Relaxed surfaces of Sn6ZnMg5Sb12 (I-4)

Miller indices refer to the conventional cell with roughly a = 6.5 Å, c = 38.7 Å. A slab's termination, or an adsorbate's site, needn't be the most stable one. Unless it was free, the lattice is the bulk crystal's, which may come from another functional.

A (116) slab (15 Mg, 36 Sb, 18 Sn and 3 Zn atoms), relaxed in r2SCAN with the first 24 atoms held:
72
Lattice="9.2054 0 0 0 23.7824 0 0 0 22.9392" pbc="T T F"
Sb 4.589 23.762 10.907
Sb 2.347 3.907 11.036
Sb 6.858 3.911 11.031
Sb 4.595 7.903 11.037
Sb 0.003 15.892 11.043
Sb 0.008 7.886 11.061
Sb 2.286 11.875 11.071
Sb 6.919 11.884 11.058
Sb 4.599 15.839 11.117
Sb 2.179 19.858 11.118
Sb 7.027 19.874 11.095
Sb 0.014 23.619 11.107
Mg 2.301 1.249 11.963
Sn 6.904 1.238 11.956
Sn 0 5.203 11.956
Mg 4.603 5.269 12.004
Mg 2.301 9.219 11.994
Sn 6.904 9.219 11.994
Sn 0 13.235 12.031
Mg 4.603 13.168 11.983
Mg 2.301 17.189 12.024
Sn 6.904 17.2 12.032
Zn 0 21.11 11.994
Sn 4.603 21.11 11.994
Sb 5.758 15.132 6.631
Sb 6.249 6.985 6.799
Sb 3.449 18.736 6.937
Sb 8.242 2.884 6.985
Sb 3.49 10.753 6.952
Sb 1.309 22.757 7.003
Sb 1.604 7.233 7.095
Sn 1.172 4.567 7.616
Mg 5.65 12.521 7.582
Zn 3.104 0.608 8.034
Mg 5.504 20.383 8.019
Mg 6.244 4.585 8.242
Sn 4.125 8.168 8.176
Mg 7.763 16.263 8.177
Mg 8.32 8.086 8.335
Sb 1.209 15.095 8.289
Sb 5.606 23.254 8.264
Sn 8.466 0.395 8.414
Sn 1.454 12.157 8.434
Sn 3.907 16.295 8.367
Sb 8.019 19.157 8.432
Sn 1.549 20.254 8.398
Sb 3.476 3.202 8.475
Sb 7.968 11.067 8.452
Sb 0.131 20.982 14.638
Sb 2.584 0.907 14.691
Sb 6.848 1.284 14.803
Sb 0.159 5.079 14.809
Sb 6.776 9.234 14.837
Sb 4.474 13.035 14.761
Sb 2.244 17.015 14.822
Sb 6.958 17.18 14.848
Sb 4.594 20.866 14.803
Sb 4.707 4.903 14.877
Sb 2.492 9.26 14.891
Sb 0.088 13.22 14.871
Mg 0.233 2.264 15.02
Zn 4.512 18.236 14.961
Mg 6.955 6.519 15.052
Mg 0.007 10.471 15.077
Mg 6.818 14.41 15.147
Mg 6.979 22.297 15.09
Sn 2.532 6.538 15.216
Sn 2.332 22.156 16.044
Sn 0.059 18.486 16.104
Sn 4.548 2.32 16.247
Sn 2.368 14.453 16.175
Sn 4.678 10.592 16.3

A (100) slab (20 Mg, 48 Sb, 24 Sn and 4 Zn atoms), relaxed in r2SCAN with the first 36 atoms held:
96
Lattice="6.5092 0 0 0 38.7267 0 0 0 27.492" pbc="T T F"
Zn 3.255 0 12.119
Sn 0 3.162 12.119
Mg 3.255 6.472 12.119
Mg 0 9.682 12.119
Sn 3.255 12.973 12.119
Sn 0 16.202 12.119
Sn 3.255 19.363 12.119
Mg 0 22.538 12.119
Sn 3.255 25.753 12.119
Sn 0 29.045 12.119
Mg 3.255 32.255 12.119
Mg 0 35.552 12.119
Sb 1.704 37.198 13.649
Sb 4.785 1.528 13.669
Sb 1.662 4.801 13.716
Sb 1.632 11.309 13.73
Sb 4.866 27.418 13.741
Sb 4.852 33.926 13.711
Sb 4.898 8.055 13.751
Sb 4.912 14.563 13.781
Sb 1.551 17.835 13.843
Sb 4.978 20.892 13.823
Sb 1.593 24.164 13.776
Sb 1.622 30.672 13.762
Sn 0 0 15.373
Mg 3.255 3.175 15.373
Sn 0 6.39 15.373
Sn 3.255 9.682 15.373
Mg 0 12.891 15.373
Mg 3.255 16.189 15.373
Zn 0 19.363 15.373
Sn 3.255 22.525 15.373
Mg 0 25.835 15.373
Mg 3.255 29.045 15.373
Sn 0 32.337 15.373
Sn 3.255 35.565 15.373
Sb 4.333 26.736 6.892
Sb 5.242 1.514 7.007
Sb 2.286 24.802 7.057
Sb 1.466 16.972 7.289
Sb 3.494 11.358 7.877
Sb 6.382 14.778 8.059
Mg 6.419 25.818 8.583
Sn 3.633 35.177 8.593
Sn 6.103 6.812 8.675
Mg 3.81 16.103 8.713
Mg 0.959 12.253 8.876
Mg 3.737 2.717 9.045
Mg 3.687 28.42 8.981
Zn 0.74 18.692 9.092
Sn 2.952 23.108 9.11
Sn 6.049 0.236 9.177
Sn 3.851 8.869 9.224
Sn 5.79 33.159 9.478
Sb 4.983 11.492 10.326
Sb 1.59 20.894 10.308
Sb 1.797 14.818 10.366
Sb 5.058 17.942 10.427
Sb 1.534 27.364 10.442
Sb 4.864 30.627 10.404
Sb 4.853 4.842 10.491
Sb 1.502 7.963 10.54
Sb 5.068 24.248 10.526
Sb 1.762 33.989 10.509
Sb 1.7 1.479 10.575
Sb 4.654 36.999 10.631
Sb 5.11 17.635 16.861
Sb 1.554 20.842 16.917
Sb 4.696 4.885 16.966
Sb 1.72 8.001 17.05
Sb 1.493 14.625 16.983
Sb 4.911 24.206 17.001
Sb 1.752 27.326 16.952
Sb 4.9 11.264 17.088
Sb 1.458 34.181 17.125
Sb 4.706 37.305 17.064
Sb 1.664 1.53 17.184
Sb 4.781 30.856 17.166
Sn 3.974 13.796 18.014
Sn 3.715 19.599 18.315
Sn 5.912 28.233 18.268
Sn 0.303 3.745 18.382
Mg 6.027 22.08 18.447
Zn 2.514 38.056 18.4
Mg 6.077 9.056 18.511
Mg 2.296 31.616 18.616
Sn 3.661 26.175 18.817
Mg 5.954 35.466 18.779
Mg 3.344 6.454 18.909
Sn 6.131 15.813 18.899
Sb 3.382 34.141 19.433
Sb 6.27 30.721 19.615
Sb 1.788 36.335 20.203
Sb 0.969 5.438 20.435
Sb 4.522 20.877 20.485
Sb 5.431 7.373 20.6

A (101) slab (10 Mg, 24 Sb, 12 Sn and 2 Zn atoms), relaxed in r2SCAN with the first 18 atoms held:
48
Lattice="6.5092 0 0 -3.2546 19.635 0 0 0 26.8837" pbc="T T F"
Sb -1.597 13.546 11.213
Sn 0 5.223 11.429
Sb 1.551 16.763 11.816
Sn 3.255 8.469 11.974
Sb 1.724 0.146 12.303
Mg 0 11.634 12.506
Sb 4.847 3.381 12.8
Mg 3.255 14.886 13.053
Sb 1.611 6.596 13.305
Zn 0 18.017 13.579
Sb 4.877 9.801 13.865
Sn 0 1.499 14.103
Sb 1.597 13.018 14.354
Mg 3.255 4.764 14.652
Sb -1.551 16.256 14.835
Mg 0 7.929 15.184
Sb 1.531 19.267 15.362
Sn 3.255 11.175 15.73
Sb -0.979 11.705 7.338
Sn 5.996 3.054 7.464
Sb 1.14 13.652 7.772
Sb -1.854 17.02 8.334
Zn -0.032 18.789 8.363
Mg 3.952 4.851 8.71
Sb 4.953 0.841 9.077
Mg -0.279 9.562 9.058
Sn 3.389 12.354 9.174
Sb 1.437 3.854 9.42
Sn -0.014 15.373 9.82
Sb 4.918 7.197 10.017
Sn 3.286 18.5 10.386
Sb 1.827 10.436 10.617
Mg 3.169 2.096 10.88
Sb 1.594 2.83 15.996
Sn -0.055 14.268 16.211
Sb 4.994 6.077 16.397
Sn 3.404 17.534 16.83
Sb 1.75 9.132 17.088
Mg 3.743 1.567 17.25
Sb -1.657 12.427 17.766
Sn 0.127 4.366 17.923
Sb 1.261 15.883 18.144
Mg -0.701 9.727 18.308
Sn 3.773 7.562 18.467
Mg 3.86 14.873 18.79
Sb -1.112 17.274 19.057
Sb 4.483 3.181 19.473
Sb 2.425 5.202 19.675

A (110) slab (15 Mg, 36 Sb, 18 Sn and 3 Zn atoms), relaxed in r2SCAN with the first 24 atoms held:
72
Lattice="9.2054 0 0 -4.6027 19.3633 0 0 0 25.9634" pbc="T T F"
Sb 4.589 1.528 11.763
Sb 0.003 14.563 11.84
Mg 2.301 3.175 11.885
Sn 6.904 3.162 11.885
Sb -0.008 8.055 11.87
Sb 4.611 8.055 11.9
Mg -2.301 9.682 11.885
Sn 2.301 9.682 11.885
Sb 4.599 14.563 11.931
Sn -2.301 16.202 11.885
Mg 2.301 16.189 11.885
Sb 0.014 1.528 12.008
Zn 0 0 14.187
Sn 4.603 0 14.187
Sb 2.256 4.801 14.183
Sb 6.95 4.801 14.19
Sn 4.603 6.39 14.187
Mg 0 6.472 14.187
Sb -2.286 11.309 14.179
Sb 2.286 11.309 14.195
Mg 4.603 12.891 14.187
Sn 0 12.973 14.187
Sb -2.424 17.835 14.201
Sb 2.424 17.835 14.173
Sb 4.668 7.844 6.838
Sb 0.024 14.416 6.911
Sb 0.093 1.265 7.099
Sb 4.613 1.31 7.131
Sb -0.029 7.841 7.13
Sb 4.537 14.269 7.075
Sn 2.38 2.701 7.841
Mg 6.962 2.684 7.829
Mg 2.407 9.201 7.779
Sn 6.798 9.204 7.799
Mg -2.322 15.715 7.759
Sn 2.234 15.71 7.792
Mg 4.679 6.627 9.427
Mg 0.071 13.07 9.415
Zn 4.559 0.11 9.508
Sb 6.868 4.834 9.595
Sb 2.427 4.878 9.585
Sn 0.026 6.4 9.562
Sb 2.301 11.33 9.586
Sb -2.208 11.358 9.572
Sn 4.635 12.938 9.579
Sb -2.177 17.834 9.582
Sb 2.132 17.863 9.581
Sn 4.597 19.326 9.616
Sb -0.031 1.642 16.26
Sb 4.655 14.614 16.43
Sn 2.36 3.159 16.499
Sb 0.097 8.102 16.53
Sb 4.583 8.067 16.47
Sn -2.276 9.658 16.498
Sb -0.059 14.577 16.545
Sn 2.279 16.173 16.486
Sb 4.696 1.552 16.577
Mg 6.913 3.341 16.643
Mg 2.369 9.836 16.643
Mg -2.284 16.344 16.635
Sn 4.482 12.478 18.228
Zn -0.091 18.866 18.199
Sn -4.499 18.951 18.156
Sn -0.11 5.915 18.262
Mg 4.69 5.972 18.315
Mg 0.081 12.398 18.286
Sb 2.277 4.577 18.949
Sb -2.372 11.091 18.933
Sb 2.239 17.681 18.89
Sb 6.944 4.58 19.223
Sb 2.375 11.095 19.21
Sb -2.257 17.715 19.158

A (105) slab (15 Mg, 36 Sb, 18 Sn and 3 Zn atoms), relaxed in r2SCAN with the first 30 atoms held:
72
Lattice="6.5092 0 0 -3.2546 25.2933 0 0 0 29.0658" pbc="T T F"
Sb -1.593 17.471 11.471
Mg 0 15.16 11.694
Sb -1.531 12.803 11.939
Zn 0 10.636 12.143
Sb 4.959 8.481 12.332
Sn 0 6.121 12.601
Sb 4.912 3.797 12.818
Mg 0 1.493 12.962
Sb 1.622 24.517 13.202
Mg 3.255 22.235 13.389
Sb 1.644 19.94 13.592
Sn 3.255 17.622 13.763
Sb 1.593 15.339 14.009
Sn 3.255 13.056 14.177
Sb 1.531 10.808 14.314
Sn 3.255 8.542 14.635
Sb 1.551 6.263 14.971
Mg 3.255 4.017 15.084
Sb 1.597 1.748 15.257
Sn 0 24.755 15.507
Sb -1.622 22.444 15.669
Sn 0 20.142 15.881
Sb -1.644 17.852 16.076
Mg 0 15.59 16.307
Sb -1.593 13.283 16.455
Mg 0 10.972 16.677
Sb 4.978 8.616 16.923
Zn 0 6.448 17.126
Sb 4.959 4.293 17.315
Sn 0 1.934 17.584
Sb 4.655 12.476 7.287
Sb 4.727 7.914 7.462
Sb 4.496 3.35 7.888
Sn -0.493 10.161 8.195
Zn -0.042 14.043 8.151
Mg -0.487 5.596 8.447
Sb 1.414 24.031 8.488
Sb 1.659 19.423 8.711
Sn 3.728 17.348 8.845
Mg 6.021 1.231 8.853
Sn 2.829 21.794 9.41
Sb 1.761 15.197 9.49
Sn 3.166 12.739 9.739
Mg 3.386 8.113 9.978
Sb 1.601 10.369 10.039
Sb 1.631 5.902 10.262
Sn 3.354 3.625 10.411
Sb 1.622 1.377 10.705
Sn -0.047 24.362 10.886
Mg 0.155 19.653 11.175
Sb -1.531 21.958 11.171
Sb 1.558 24.949 17.93
Mg 3.338 22.688 18.068
Sb 1.679 20.356 18.161
Mg 3.323 18.065 18.445
Sb 1.767 15.701 18.524
Sn 3.272 13.292 18.774
Sb 1.62 11.023 19.023
Sb 1.71 6.568 19.278
Sn 3.414 8.818 19.291
Sn 3.455 4.294 19.67
Mg -0.637 24.995 19.765
Sn -0.476 20.519 19.929
Sb 1.279 2.36 20.116
Sn -0.365 15.822 20.256
Sb -1.947 22.687 20.694
Mg -0.422 11.155 20.919
Sb -1.69 18.191 20.943
Mg -0.349 6.517 21.15
Sb 4.67 13.65 21.23
Sb 5.596 3.687 21.579
Sb 4.735 8.861 21.743

A (118) slab (20 Mg, 48 Sb, 24 Sn and 4 Zn atoms), relaxed in r2SCAN with the first 40 atoms held:
96
Lattice="9.2054 0 0 4.6027 26.7189 0 0 0 28.215" pbc="T T F"
Sb 2.347 7.995 11.534
Sb 6.858 7.999 11.529
Sn 4.603 1.347 11.559
Zn 9.205 1.347 11.559
Mg 2.301 5.233 12.079
Sn 6.904 5.224 12.07
Sb 9.213 11.931 12.117
Sb 4.595 11.952 12.095
Sn 9.205 9.149 12.626
Mg 4.603 9.208 12.683
Sb 6.919 15.891 12.674
Sb 11.492 15.879 12.686
Mg 2.301 13.12 13.227
Sn 6.904 13.12 13.227
Sb 9.209 19.861 13.221
Sb 4.599 19.798 13.288
Mg 4.603 17.032 13.771
Sn 9.205 17.091 13.827
Sb 7.027 23.796 13.831
Sb 11.384 23.777 13.852
Sb 9.191 0.953 14.191
Sb 4.617 0.784 14.369
Sn 6.904 21.017 14.384
Mg 11.507 21.007 14.375
Sb 2.256 4.828 14.864
Sb 6.95 4.823 14.869
Sn 4.603 24.894 14.895
Zn 9.205 24.894 14.895
Sn 2.301 2.052 15.405
Mg 6.904 2.062 15.414
Sb 9.197 8.78 15.43
Sb 4.611 8.759 15.452
Sn 4.603 5.977 15.962
Mg 9.205 6.037 16.019
Sb 2.317 12.719 16.01
Sb 6.889 12.708 16.021
Sn 2.301 9.949 16.562
Mg 6.904 9.949 16.562
Sb 9.202 16.626 16.623
Sb 4.606 16.689 16.557
Sb 9.458 6.01 7.19
Sb 2.771 9.939 7.618
Sb 2.157 1.52 7.932
Sb 6.903 1.646 7.908
Zn 4.477 2.729 8.197
Sb 4.404 14.029 8.249
Sb 4.562 5.456 8.329
Mg 7.051 6.848 8.345
Sn 9.208 3.417 8.429
Sn 2.318 7.332 8.721
Mg 9.631 10.818 8.88
Sb 11.816 18.11 8.872
Sb 6.999 9.585 9.046
Sn 4.634 11.359 9.289
Mg 6.717 14.904 9.542
Sb 4.638 22.292 9.518
Sb 9.273 13.521 9.629
Sn 11.617 15.386 9.874
Sb 6.98 17.613 10.224
Mg 9.524 19.031 10.214
Sb 7.006 0.211 10.397
Sb 2.193 0.179 10.469
Sn 4.643 19.496 10.469
Sb 9.185 21.777 10.769
Sb 4.569 4.21 10.896
Sn 11.615 23.453 10.996
Mg 6.764 23.6 11.008
Sb 9.231 3.906 11.205
Sn 4.596 13.942 17.113
Mg 9.208 13.855 17.143
Sb 11.47 20.518 17.21
Sb 6.887 20.677 17.22
Sb 9.454 24.451 17.489
Mg 6.904 17.905 17.575
Zn 4.516 21.785 17.57
Sb 4.571 24.407 17.7
Sn 11.512 17.742 17.959
Mg 7.026 25.692 18.052
Sb 7.082 1.672 18.193
Sb 2.296 1.752 18.232
Sn 9.224 21.794 18.647
Mg 4.736 3.022 18.698
Sb 9.073 5.67 18.782
Sb 4.714 5.806 18.807
Sn 11.542 25.649 19.063
Mg 2.231 6.995 19.266
Sb 7.117 9.712 19.328
Sb 2.259 9.808 19.41
Mg 11.506 15.381 19.644
Sn 7.049 15.541 19.648
Sn 9.234 2.896 19.667
Mg 4.752 11.024 19.784
Sb 9.194 13.809 20.015
Sb 4.7 13.866 19.966
Sn 6.953 6.936 20.273
Sn 9.216 10.95 20.862

A (118) slab (20 Mg, 48 Sb, 24 Sn and 4 Zn atoms), relaxed in r2SCAN with the first 40 atoms held:
96
Lattice="9.2054 0 0 4.6027 26.7189 0 0 0 28.215" pbc="T T F"
Sb 2.347 7.995 11.534
Sb 6.858 7.999 11.529
Sn 4.603 1.347 11.559
Zn 9.205 1.347 11.559
Mg 2.301 5.233 12.079
Sn 6.904 5.224 12.07
Sb 9.213 11.931 12.117
Sb 4.595 11.952 12.095
Sn 9.205 9.149 12.626
Mg 4.603 9.208 12.683
Sb 6.919 15.891 12.674
Sb 11.492 15.879 12.686
Mg 2.301 13.12 13.227
Sn 6.904 13.12 13.227
Sb 9.209 19.861 13.221
Sb 4.599 19.798 13.288
Mg 4.603 17.032 13.771
Sn 9.205 17.091 13.827
Sb 7.027 23.796 13.831
Sb 11.384 23.777 13.852
Sb 9.191 0.953 14.191
Sb 4.617 0.784 14.369
Sn 6.904 21.017 14.384
Mg 11.507 21.007 14.375
Sb 2.256 4.828 14.864
Sb 6.95 4.823 14.869
Sn 4.603 24.894 14.895
Zn 9.205 24.894 14.895
Sn 2.301 2.052 15.405
Mg 6.904 2.062 15.414
Sb 9.197 8.78 15.43
Sb 4.611 8.759 15.452
Sn 4.603 5.977 15.962
Mg 9.205 6.037 16.019
Sb 2.317 12.719 16.01
Sb 6.889 12.708 16.021
Sn 2.301 9.949 16.562
Mg 6.904 9.949 16.562
Sb 9.202 16.626 16.623
Sb 4.606 16.689 16.557
Sb 9.455 6.074 7.216
Sb 2.741 10.082 7.663
Sb 2.182 1.611 7.917
Sb 6.926 1.655 7.898
Zn 4.522 2.801 8.21
Sb 4.581 5.537 8.334
Sn 9.208 3.473 8.44
Mg 7.062 6.963 8.38
Sb 4.489 14.296 8.373
Sn 2.327 7.432 8.716
Mg 9.604 10.996 8.944
Sb 11.612 18.419 9.005
Sb 6.987 9.697 9.06
Sn 4.648 11.537 9.284
Sb 4.553 22.624 9.546
Sb 9.206 13.707 9.638
Mg 6.714 15.352 9.797
Sn 11.545 15.589 9.868
Sb 6.939 18.208 9.991
Mg 9.387 19.685 10.334
Sb 7.024 0.245 10.429
Sb 2.18 0.278 10.439
Sn 4.56 19.797 10.427
Sb 9.13 22.554 10.401
Sb 4.57 4.219 10.881
Sn 11.556 23.84 10.948
Mg 6.74 23.981 10.895
Sb 9.23 3.904 11.226
Sn 4.604 13.934 17.102
Mg 9.198 13.864 17.161
Sb 11.434 20.446 17.218
Sb 6.879 20.668 17.235
Sb 9.22 24.337 17.51
Mg 6.909 17.868 17.587
Zn 4.473 21.657 17.63
Sb 4.567 24.313 17.745
Sn 11.504 17.671 17.977
Mg 6.918 25.764 18.146
Sb 2.262 1.779 18.237
Sb 7.073 1.804 18.254
Sn 11.458 25.755 18.379
Mg 4.653 3.064 18.726
Sn 9.228 21.667 18.726
Sb 9.04 5.623 18.782
Sb 4.703 5.818 18.813
Mg 2.199 6.976 19.255
Sb 7.133 9.63 19.329
Sb 2.258 9.777 19.409
Mg 11.495 15.294 19.667
Sn 7.061 15.482 19.666
Sn 9.297 2.916 19.795
Mg 4.772 10.967 19.773
Sb 9.184 13.733 20.043
Sb 4.707 13.814 19.955
Sn 6.943 6.889 20.329
Sn 9.208 10.873 20.896

A (106) slab (25 Mg, 60 Sb, 30 Sn and 5 Zn atoms), relaxed in r2SCAN with the first 24 atoms held:
120
Lattice="6.5092 0 0 0 55.0007 0 0 0 23.7295" pbc="T T F"
Sb 4.785 52.665 11.743
Sn 0 4.499 11.812
Mg 0 13.699 11.845
Mg 0 27.425 11.821
Sb 4.917 29.746 11.808
Sb 4.866 34.331 11.845
Sn 0 54.916 11.811
Sb 4.847 2.203 11.85
Sb 4.898 6.823 11.852
Mg 0 9.128 11.858
Sb 4.877 11.417 11.879
Sb 4.912 16.007 11.911
Sn 0 18.341 11.904
Sb 4.959 20.715 11.85
Zn 0 22.878 11.858
Sb 4.978 25.055 11.851
Mg 0 32.057 11.87
Sn 0 36.628 11.858
Sb 4.887 38.941 11.856
Sn 0 41.257 11.904
Sb 4.852 43.556 11.862
Mg 0 45.832 11.895
Sn 0 50.379 11.858
Sb 4.805 48.078 11.986
Sb 4.833 2.208 6.91
Sb 4.853 6.845 6.935
Sb 4.51 34.452 6.93
Sb 4.66 39.079 6.883
Sb 4.469 16.032 6.965
Sb 4.782 20.656 6.961
Sb 4.867 43.588 6.966
Sb 4.492 52.785 7.029
Sb 4.666 11.369 7.074
Sb 4.631 48.082 7.106
Sb 4.709 25.188 7.163
Sb 4.994 29.648 7.246
Mg 6.017 13.842 7.68
Mg 6.011 18.223 7.717
Mg 6.024 32.246 7.676
Mg 5.959 36.678 7.743
Sn 6.102 4.513 7.828
Sn 6.05 41.187 7.829
Mg 5.952 50.503 7.808
Sn 6.156 9.15 7.867
Sn 6.072 22.841 7.901
Zn 6.025 27.343 7.868
Sn 6.185 45.869 7.86
Sn 6.06 54.872 7.869
Mg 3.34 2.165 9.43
Sn 3.301 34.338 9.43
Mg 3.375 38.905 9.443
Mg 3.36 43.484 9.439
Mg 3.392 6.822 9.461
Sn 3.259 11.538 9.547
Sb 1.601 13.804 9.543
Sn 3.335 16.076 9.513
Mg 3.412 20.571 9.452
Sb 1.566 27.476 9.48
Sn 3.298 29.744 9.453
Sb 1.645 36.656 9.532
Sb 1.684 50.551 9.519
Zn 3.392 52.614 9.467
Sb 1.752 4.519 9.554
Sb 1.757 9.116 9.633
Sb 1.624 18.357 9.552
Sn 3.228 25.173 9.601
Sb 1.618 32.035 9.557
Sb 1.689 41.224 9.617
Sn 3.251 48.197 9.589
Sb 1.781 54.793 9.579
Sb 1.752 45.791 9.694
Sb 1.643 22.802 9.766
Sb 1.549 22.894 14.042
Sb 1.719 13.753 14.089
Sn 3.284 29.614 14.125
Sb 1.774 32.036 14.074
Sb 1.695 36.675 14.14
Sb 1.764 45.929 14.067
Sb 1.753 50.255 14.121
Sb 1.705 54.945 14.083
Sb 1.642 4.483 14.151
Sb 1.609 9.056 14.153
Sn 3.235 11.359 14.211
Sb 1.619 18.244 14.246
Sn 3.26 20.597 14.162
Sn 3.349 25.107 14.212
Sb 1.594 27.358 14.153
Mg 3.344 34.382 14.241
Sb 1.66 41.19 14.239
Sn 3.267 43.526 14.225
Zn 3.299 48.071 14.183
Mg 3.309 52.627 14.207
Mg 3.38 2.252 14.307
Sn 3.315 6.783 14.261
Mg 3.428 16.032 14.337
Mg 3.417 38.949 14.288
Zn 6.028 18.171 15.833
Sn 6.151 32.046 15.81
Sn 6.043 50.326 15.819
Sn 6.108 13.736 15.878
Sn 6.065 36.723 15.929
Sn 6.04 54.97 15.853
Mg 5.983 4.504 15.977
Mg 6.014 8.967 16.022
Mg 6.013 22.945 15.996
Mg 6.053 27.421 16.039
Mg 5.984 41.213 16.013
Sn 6.357 45.81 16.16
Sb 4.861 20.42 16.448
Sb 4.638 48.045 16.538
Sb 4.702 11.422 16.631
Sb 4.65 29.839 16.623
Sb 4.572 25.182 16.715
Sb 4.845 34.333 16.739
Sb 4.638 43.623 16.698
Sb 4.772 52.622 16.723
Sb 4.704 2.104 16.832
Sb 4.517 6.731 16.76
Sb 4.912 16.018 16.773
Sb 4.667 38.854 16.867

A (107) slab (15 Mg, 36 Sb, 18 Sn and 3 Zn atoms), relaxed in r2SCAN with the first 26 atoms held:
72
Lattice="6.5092 0 0 -3.2546 29.8994 0 0 0 26.7262" pbc="T T F"
Sb 1.531 27.228 11.135
Sn 3.255 29.467 11.375
Sb 4.847 1.846 11.59
Sn 0 4.138 11.728
Sb 4.898 6.453 11.946
Mg 0 8.75 12.128
Sb 4.877 11.031 12.324
Mg 0 13.308 12.466
Sb -1.597 15.604 12.708
Sn 0 17.932 12.881
Sb -1.551 20.303 13.009
Zn 0 22.46 13.182
Sb -1.531 24.631 13.342
Mg 0 26.996 13.493
Sb -1.593 29.311 13.659
Mg 3.255 1.711 13.898
Sb 1.611 3.98 14.047
Sn 3.255 6.27 14.236
Sb 1.632 8.576 14.411
Sn 3.255 10.882 14.636
Sb 1.597 13.177 14.771
Mg 3.255 15.444 14.978
Sb 1.551 17.676 15.241
Sn 3.255 19.98 15.29
Sb 1.531 22.268 15.351
Sn 3.255 24.507 15.591
Sb 4.789 6.889 7.136
Sb 4.678 11.443 7.562
Sb 4.485 16.049 7.765
Sn 5.478 4.339 8.143
Sn -0.401 9.114 8.143
Sb -1.756 20.633 8.147
Mg -0.462 13.837 8.346
Mg -0.496 18.18 8.695
Sb -1.812 25.148 8.667
Sb -1.789 29.508 8.987
Sn -0.467 22.749 9.231
Sb 1.554 4.411 9.365
Zn -0.535 27.286 9.522
Mg 2.899 1.905 9.555
Mg 3.258 6.658 9.594
Sb 1.717 8.987 9.908
Sn 3.254 11.375 10.014
Sb 1.62 13.638 10.214
Sn 3.357 15.895 10.306
Sb 1.621 18.14 10.541
Mg 3.377 20.374 10.62
Sb 1.621 22.577 11.079
Sn 3.225 24.944 11.093
Sb 1.554 26.777 15.828
Sn 3.286 29.004 15.965
Sb 5.016 1.52 16.102
Mg 0.059 3.853 16.433
Sb 4.943 6.16 16.514
Mg 0.173 8.407 16.839
Sb 4.946 10.648 16.959
Sb -1.207 15.506 17.022
Sn 0.058 12.985 17.13
Mg -0.573 22.2 17.339
Zn 0.116 17.854 17.417
Mg -0.514 26.633 17.695
Sn 2.879 1.417 17.834
Sb -1.951 19.502 17.814
Sb -2.06 24.365 18.128
Sn 2.797 6.128 18.307
Sb -1.867 29.043 18.482
Mg 2.778 10.685 18.728
Sn 3.065 15.428 18.664
Sb 1.579 3.661 18.907
Sb 2.358 18.083 19.174
Sb 1.452 8.228 19.402
Sb 1.564 13.163 19.552
